Relaxed structures: CdAl4Sb4S

In CdAl4Sb4S, every Cd atom was replaced by Zn, Hg or Pb. Each began in the structure of CdAl4Sb4S, and the atoms and the lattice relaxed within its symmetry.

CdAl4Sb4S (R3m), relaxed in r2SCAN+rVV10 (our DFT code):
{"group": "R3m", "cell": {"a": 4.325, "c": 52.528}, "sites": [["Al", "3a", 0, 0, 0.2051], ["Al", "3a", 0, 0, 0.4026], ["Al", "3a", 0, 0, 0.6063], ["Al", "3a", 0, 0, 0.8039], ["Cd", "3a", 0, 0, 0.9999], ["S", "3a", 0, 0, 0.6496], ["Sb", "3a", 0, 0, 0.0524], ["Sb", "3a", 0, 0, 0.2559], ["Sb", "3a", 0, 0, 0.4535], ["Sb", "3a", 0, 0, 0.8547]]}

CdAl4Sb4S (R3m), relaxed in HISS (our DFT code):
{"group": "R3m", "cell": {"a": 4.317, "c": 52.509}, "sites": [["Al", "3a", 0, 0, 0.2051], ["Al", "3a", 0, 0, 0.4027], ["Al", "3a", 0, 0, 0.6062], ["Al", "3a", 0, 0, 0.8039], ["Cd", "3a", 0, 0, 0], ["S", "3a", 0, 0, 0.6493], ["Sb", "3a", 0, 0, 0.0525], ["Sb", "3a", 0, 0, 0.2558], ["Sb", "3a", 0, 0, 0.4535], ["Sb", "3a", 0, 0, 0.8547]]}

CdAl4Sb4S (R3m), relaxed in WC (SIESTA):
{"group": "R3m", "cell": {"a": 4.337, "c": 52.529}, "sites": [["Al", "3a", 0, 0, 0.2052], ["Al", "3a", 0, 0, 0.4022], ["Al", "3a", 0, 0, 0.6066], ["Al", "3a", 0, 0, 0.8037], ["Cd", "3a", 0, 0, 0.9995], ["S", "3a", 0, 0, 0.6503], ["Sb", "3a", 0, 0, 0.0521], ["Sb", "3a", 0, 0, 0.2563], ["Sb", "3a", 0, 0, 0.4532], ["Sb", "3a", 0, 0, 0.8547]]}

ZnAl4Sb4S (R3m), relaxed in WC (SIESTA):
{"group": "R3m", "cell": {"a": 4.297, "c": 51.738}, "sites": [["Al", "3a", 0, 0, 0.197], ["Al", "3a", 0, 0, 0.3912], ["Al", "3a", 0, 0, 0.5999], ["Al", "3a", 0, 0, 0.7941], ["S", "3a", 0, 0, 0.3467], ["Sb", "3a", 0, 0, 0.1453], ["Sb", "3a", 0, 0, 0.5482], ["Sb", "3a", 0, 0, 0.7423], ["Sb", "3a", 0, 0, 0.9507], ["Zn", "3a", 0, 0, 0.0009]]}

HgAl4Sb4S (R3m), relaxed in WC (SIESTA):
{"group": "R3m", "cell": {"a": 4.348, "c": 52.307}, "sites": [["Al", "3a", 0, 0, 0.1965], ["Al", "3a", 0, 0, 0.3934], ["Al", "3a", 0, 0, 0.5981], ["Al", "3a", 0, 0, 0.7948], ["Hg", "3a", 0, 0, 0], ["S", "3a", 0, 0, 0.3496], ["Sb", "3a", 0, 0, 0.1454], ["Sb", "3a", 0, 0, 0.547], ["Sb", "3a", 0, 0, 0.7437], ["Sb", "3a", 0, 0, 0.9479]]}

PbAl4Sb4S (R3m), unstable to distortion according to a learned potential, relaxed in PBEsol (our DFT code):
{"group": "R3m", "cell": {"a": 4.396, "c": 54.125}, "sites": [["Al", "3a", 0, 0, 0.204], ["Al", "3a", 0, 0, 0.4067], ["Al", "3a", 0, 0, 0.6025], ["Al", "3a", 0, 0, 0.8053], ["Pb", "3a", 0, 0, 0.9989], ["S", "3a", 0, 0, 0.6447], ["Sb", "3a", 0, 0, 0.0572], ["Sb", "3a", 0, 0, 0.2535], ["Sb", "3a", 0, 0, 0.4562], ["Sb", "3a", 0, 0, 0.8548]]}

PbAl4Sb4S (R3m), unstable to distortion according to a learned potential, relaxed in r2SCAN (our DFT code):
{"group": "R3m", "cell": {"a": 4.407, "c": 54.556}, "sites": [["Al", "3a", 0, 0, 0.1946], ["Al", "3a", 0, 0, 0.3978], ["Al", "3a", 0, 0, 0.593], ["Al", "3a", 0, 0, 0.7961], ["Pb", "3a", 0, 0, 0.0008], ["S", "3a", 0, 0, 0.3559], ["Sb", "3a", 0, 0, 0.1452], ["Sb", "3a", 0, 0, 0.5436], ["Sb", "3a", 0, 0, 0.7467], ["Sb", "3a", 0, 0, 0.9424]]}

PbAl4Sb4S (R3m), unstable to distortion according to a learned potential, relaxed in r2SCAN+rVV10 (our DFT code):
{"group": "R3m", "cell": {"a": 4.392, "c": 54.341}, "sites": [["Al", "3a", 0, 0, 0.1946], ["Al", "3a", 0, 0, 0.3977], ["Al", "3a", 0, 0, 0.593], ["Al", "3a", 0, 0, 0.7961], ["Pb", "3a", 0, 0, 0.0008], ["S", "3a", 0, 0, 0.3558], ["Sb", "3a", 0, 0, 0.1452], ["Sb", "3a", 0, 0, 0.5437], ["Sb", "3a", 0, 0, 0.7467], ["Sb", "3a", 0, 0, 0.9425]]}

PbAl4Sb4S (R3m), unstable to distortion according to a learned potential, relaxed in HISS (our DFT code):
{"group": "R3m", "cell": {"a": 4.388, "c": 54.285}, "sites": [["Al", "3a", 0, 0, 0.2039], ["Al", "3a", 0, 0, 0.407], ["Al", "3a", 0, 0, 0.6022], ["Al", "3a", 0, 0, 0.8054], ["Pb", "3a", 0, 0, 0.9991], ["S", "3a", 0, 0, 0.6441], ["Sb", "3a", 0, 0, 0.0577], ["Sb", "3a", 0, 0, 0.2532], ["Sb", "3a", 0, 0, 0.4564], ["Sb", "3a", 0, 0, 0.8548]]}

PbAl4Sb4S (R3m), unstable to distortion according to a learned potential, relaxed in WC (SIESTA):
{"group": "R3m", "cell": {"a": 4.413, "c": 54.367}, "sites": [["Al", "3a", 0, 0, 0.1947], ["Al", "3a", 0, 0, 0.3977], ["Al", "3a", 0, 0, 0.5933], ["Al", "3a", 0, 0, 0.7961], ["Pb", "3a", 0, 0, 0.0007], ["S", "3a", 0, 0, 0.3553], ["Sb", "3a", 0, 0, 0.1452], ["Sb", "3a", 0, 0, 0.5438], ["Sb", "3a", 0, 0, 0.7465], ["Sb", "3a", 0, 0, 0.9427]]}

PbAl4Sb4S (R3m), held on the lattice of CdAl4Sb4S, relaxed in HSE06 (our DFT code):
{"group": "R3m", "cell": {"a": 4.336, "c": 52.705}, "sites": [["Al", "3a", 0, 0, 0.2037], ["Al", "3a", 0, 0, 0.4065], ["Al", "3a", 0, 0, 0.6023], ["Al", "3a", 0, 0, 0.8051], ["Pb", "3a", 0, 0, 0.9992], ["S", "3a", 0, 0, 0.6448], ["Sb", "3a", 0, 0, 0.0575], ["Sb", "3a", 0, 0, 0.2536], ["Sb", "3a", 0, 0, 0.4563], ["Sb", "3a", 0, 0, 0.8549]]}

PbAl4Sb4S (R3m), held on the lattice of CdAl4Sb4S, relaxed in PBEsol (our DFT code):
{"group": "R3m", "cell": {"a": 4.323, "c": 52.439}, "sites": [["Al", "3a", 0, 0, 0.2039], ["Al", "3a", 0, 0, 0.4061], ["Al", "3a", 0, 0, 0.6026], ["Al", "3a", 0, 0, 0.805], ["Pb", "3a", 0, 0, 0.999], ["S", "3a", 0, 0, 0.6454], ["Sb", "3a", 0, 0, 0.057], ["Sb", "3a", 0, 0, 0.2539], ["Sb", "3a", 0, 0, 0.4561], ["Sb", "3a", 0, 0, 0.8549]]}

PbAl4Sb4S (R3m), held on the lattice of CdAl4Sb4S, relaxed in r2SCAN (our DFT code):
{"group": "R3m", "cell": {"a": 4.34, "c": 52.717}, "sites": [["Al", "3a", 0, 0, 0.1949], ["Al", "3a", 0, 0, 0.3977], ["Al", "3a", 0, 0, 0.5936], ["Al", "3a", 0, 0, 0.7962], ["Pb", "3a", 0, 0, 0.0008], ["S", "3a", 0, 0, 0.3551], ["Sb", "3a", 0, 0, 0.1451], ["Sb", "3a", 0, 0, 0.5438], ["Sb", "3a", 0, 0, 0.7464], ["Sb", "3a", 0, 0, 0.9426]]}

PbAl4Sb4S (R3m), held on the lattice of CdAl4Sb4S, relaxed in WC (SIESTA):
{"group": "R3m", "cell": {"a": 4.337, "c": 52.529}, "sites": [["Al", "3a", 0, 0, 0.2038], ["Al", "3a", 0, 0, 0.4062], ["Al", "3a", 0, 0, 0.6022], ["Al", "3a", 0, 0, 0.8049], ["Pb", "3a", 0, 0, 0.9993], ["S", "3a", 0, 0, 0.6453], ["Sb", "3a", 0, 0, 0.0572], ["Sb", "3a", 0, 0, 0.2538], ["Sb", "3a", 0, 0, 0.4561], ["Sb", "3a", 0, 0, 0.8549]]}
